Relaxed structures: Nb10Ga6C

In Nb10Ga6C, one Nb atom in 30 (site 1 of 3) was replaced by Ti or V. All runs used one cell of 51 atoms, in which the atoms and the lattice relaxed.

Nb10Ga6C (P-31m), relaxed in r2SCAN+D3(BJ)-ATM:
{"group": "P-31m", "cell": {"a": 7.72, "c": 5.254}, "sites": [["C", "1a", 0, 0, 0], ["Ga", "6k", 0, 0.4004, 0.7464], ["Nb", "2c", "1/3", "2/3", 0], ["Nb", "2d", "1/3", "2/3", 0.5], ["Nb", "6k", 0, 0.2365, 0.2477]]}

Nb10Ga6C (P-31m), relaxed in HISS:
{"group": "P-31m", "cell": {"a": 7.692, "c": 5.259}, "sites": [["C", "1a", 0, 0, 0], ["Ga", "6k", 0, 0.4013, 0.745], ["Nb", "2c", "1/3", "2/3", 0], ["Nb", "2d", "1/3", "2/3", 0.5], ["Nb", "6k", 0, 0.2354, 0.2455]]}

Ti substituting for Nb (site 1 of 3) in Nb10Ga6C (P-31m), 1 in 30, relaxed in r2SCAN:
{"group": "R32", "cell": {"a": 13.409, "c": 15.769}, "sites": [["C", "9d", 0, 0.6661, 0], ["Ga", "18f", 0.0658, 0.1984, 0.0832], ["Ga", "18f", 0.0662, 0.1995, 0.4176], ["Ga", "18f", 0.0664, 0.1999, 0.7512], ["Nb", "3b", 0, 0, 0.5], ["Nb", "6c", 0, 0, 0.1659], ["Nb", "6c", 0, 0, 0.3323], ["Nb", "9d", 0, 0.333, 0], ["Nb", "9e", 0, 0.3333, 0.5], ["Nb", "18f", 0.0782, 0.5883, 0.5832], ["Nb", "18f", 0.0783, 0.5877, 0.251], ["Nb", "18f", 0.0786, 0.5878, 0.9168], ["Ti", "3a", 0, 0, 0]]}

Ti substituting for Nb (site 1 of 3) in Nb10Ga6C (P-31m), 1 in 30, relaxed in PBEsol:
{"group": "R32", "cell": {"a": 13.323, "c": 15.641}, "sites": [["C", "9d", 0, 0.6662, 0], ["Ga", "18f", 0.0661, 0.1985, 0.0831], ["Ga", "18f", 0.0666, 0.1997, 0.4175], ["Ga", "18f", 0.0667, 0.2, 0.7513], ["Nb", "3b", 0, 0, 0.5], ["Nb", "6c", 0, 0, 0.1658], ["Nb", "6c", 0, 0, 0.3322], ["Nb", "9d", 0, 0.3331, 0], ["Nb", "9e", 0, 0.3332, 0.5], ["Nb", "18f", 0.0781, 0.5884, 0.5833], ["Nb", "18f", 0.0782, 0.5877, 0.251], ["Nb", "18f", 0.0784, 0.5879, 0.9169], ["Ti", "3a", 0, 0, 0]]}

Ti substituting for Nb (site 1 of 3) in Nb10Ga6C (P-31m), 1 in 30, relaxed in r2SCAN+D3(BJ)-ATM:
{"group": "R32", "cell": {"a": 13.37, "c": 15.717}, "sites": [["C", "9d", 0, 0.6661, 0], ["Ga", "18f", 0.0658, 0.1984, 0.083], ["Ga", "18f", 0.0662, 0.1995, 0.4175], ["Ga", "18f", 0.0664, 0.1999, 0.7511], ["Nb", "3b", 0, 0, 0.5], ["Nb", "6c", 0, 0, 0.1658], ["Nb", "6c", 0, 0, 0.3322], ["Nb", "9d", 0, 0.333, 0], ["Nb", "9e", 0, 0.3333, 0.5], ["Nb", "18f", 0.0784, 0.5881, 0.5831], ["Nb", "18f", 0.0784, 0.5876, 0.2508], ["Nb", "18f", 0.0787, 0.5876, 0.9166], ["Ti", "3a", 0, 0, 0]]}

Ti substituting for Nb (site 1 of 3) in Nb10Ga6C (P-31m), 1 in 30, relaxed in HISS:
{"group": "R32", "cell": {"a": 13.326, "c": 15.716}, "sites": [["C", "9e", 0, 0.6659, 0.5], ["Ga", "18f", 0.0653, 0.1993, 0.9179], ["Ga", "18f", 0.0654, 0.1983, 0.5834], ["Ga", "18f", 0.0658, 0.1995, 0.2512], ["Nb", "3a", 0, 0, 0], ["Nb", "6c", 0, 0, 0.1675], ["Nb", "6c", 0, 0, 0.3342], ["Nb", "9d", 0, 0.3337, 0], ["Nb", "9e", 0, 0.3328, 0.5], ["Nb", "18f", 0.0778, 0.5886, 0.0833], ["Nb", "18f", 0.0781, 0.5883, 0.7513], ["Nb", "18f", 0.0783, 0.5879, 0.417], ["Ti", "3b", 0, 0, 0.5]]}

Ti substituting for Nb (site 1 of 3) in Nb10Ga6C (P-31m), 1 in 30, relaxed in HSE06:
{"group": "R32", "cell": {"a": 13.379, "c": 15.728}, "sites": [["C", "9e", 0, 0.666, 0.5], ["Ga", "18f", 0.0654, 0.1983, 0.5834], ["Ga", "18f", 0.0655, 0.1993, 0.9177], ["Ga", "18f", 0.0658, 0.1995, 0.2512], ["Nb", "3a", 0, 0, 0], ["Nb", "6c", 0, 0, 0.1676], ["Nb", "6c", 0, 0, 0.3341], ["Nb", "9d", 0, 0.3335, 0], ["Nb", "9e", 0, 0.3329, 0.5], ["Nb", "18f", 0.0776, 0.5889, 0.0832], ["Nb", "18f", 0.0778, 0.5884, 0.7511], ["Nb", "18f", 0.078, 0.5883, 0.4168], ["Ti", "3b", 0, 0, 0.5]]}

V substituting for Nb (site 1 of 3) in Nb10Ga6C (P-31m), 1 in 30, relaxed in r2SCAN:
{"group": "R32", "cell": {"a": 13.394, "c": 15.74}, "sites": [["C", "9e", 0, 0.6657, 0.5], ["Ga", "18f", 0.0642, 0.1969, 0.5807], ["Ga", "18f", 0.0663, 0.1994, 0.2518], ["Ga", "18f", 0.0666, 0.1995, 0.918], ["Nb", "3a", 0, 0, 0], ["Nb", "6c", 0, 0, 0.1676], ["Nb", "6c", 0, 0, 0.3364], ["Nb", "9d", 0, 0.3335, 0], ["Nb", "9e", 0, 0.3345, 0.5], ["Nb", "18f", 0.0778, 0.5871, 0.7511], ["Nb", "18f", 0.0778, 0.8229, 0.4166], ["Nb", "18f", 0.0788, 0.5877, 0.4164], ["V", "3b", 0, 0, 0.5]]}

V substituting for Nb (site 1 of 3) in Nb10Ga6C (P-31m), 1 in 30, relaxed in PBEsol:
{"group": "R32", "cell": {"a": 13.309, "c": 15.616}, "sites": [["C", "9e", 0, 0.6657, 0.5], ["Ga", "18f", 0.0645, 0.197, 0.5807], ["Ga", "18f", 0.0667, 0.1996, 0.2517], ["Ga", "18f", 0.067, 0.1997, 0.9179], ["Nb", "3a", 0, 0, 0], ["Nb", "6c", 0, 0, 0.1676], ["Nb", "6c", 0, 0, 0.3362], ["Nb", "9d", 0, 0.3335, 0], ["Nb", "9e", 0, 0.3344, 0.5], ["Nb", "18f", 0.0777, 0.5872, 0.7511], ["Nb", "18f", 0.0777, 0.8227, 0.4167], ["Nb", "18f", 0.0788, 0.5878, 0.4166], ["V", "3b", 0, 0, 0.5]]}

V substituting for Nb (site 1 of 3) in Nb10Ga6C (P-31m), 1 in 30, relaxed in r2SCAN+D3(BJ)-ATM:
{"group": "R32", "cell": {"a": 13.357, "c": 15.687}, "sites": [["C", "9d", 0, 0.6657, 0], ["Ga", "18f", 0.0643, 0.1969, 0.0805], ["Ga", "18f", 0.0664, 0.1994, 0.7517], ["Ga", "18f", 0.0667, 0.1995, 0.4178], ["Nb", "3b", 0, 0, 0.5], ["Nb", "6c", 0, 0, 0.1636], ["Nb", "6c", 0, 0, 0.3324], ["Nb", "9d", 0, 0.3344, 0], ["Nb", "9e", 0, 0.3335, 0.5], ["Nb", "18f", 0.0779, 0.587, 0.2509], ["Nb", "18f", 0.078, 0.8232, 0.9165], ["Nb", "18f", 0.079, 0.5876, 0.9163], ["V", "3a", 0, 0, 0]]}

V substituting for Nb (site 1 of 3) in Nb10Ga6C (P-31m), 1 in 30, relaxed in HISS:
{"group": "R32", "cell": {"a": 13.308, "c": 15.701}, "sites": [["C", "9d", 0, 0.6658, 0], ["Ga", "18f", 0.0638, 0.1968, 0.0811], ["Ga", "18f", 0.0656, 0.199, 0.7523], ["Ga", "18f", 0.0661, 0.1991, 0.4183], ["Nb", "3b", 0, 0, 0.5], ["Nb", "6c", 0, 0, 0.1628], ["Nb", "6c", 0, 0, 0.3324], ["Nb", "9d", 0, 0.3345, 0], ["Nb", "9e", 0, 0.3334, 0.5], ["Nb", "18f", 0.0776, 0.8225, 0.917], ["Nb", "18f", 0.0776, 0.5872, 0.252], ["Nb", "18f", 0.0783, 0.5881, 0.9169], ["V", "3a", 0, 0, 0]]}

V substituting for Nb (site 1 of 3) in Nb10Ga6C (P-31m), 1 in 30, relaxed in HSE06:
{"group": "R32", "cell": {"a": 13.361, "c": 15.712}, "sites": [["C", "9e", 0, 0.6658, 0.5], ["Ga", "18f", 0.0638, 0.1967, 0.5809], ["Ga", "18f", 0.0656, 0.199, 0.252], ["Ga", "18f", 0.0661, 0.1992, 0.9182], ["Nb", "3a", 0, 0, 0], ["Nb", "6c", 0, 0, 0.1675], ["Nb", "6c", 0, 0, 0.3369], ["Nb", "9d", 0, 0.3335, 0], ["Nb", "9e", 0, 0.3345, 0.5], ["Nb", "18f", 0.0773, 0.5875, 0.7516], ["Nb", "18f", 0.0773, 0.8218, 0.4167], ["Nb", "18f", 0.0781, 0.5883, 0.4166], ["V", "3b", 0, 0, 0.5]]}
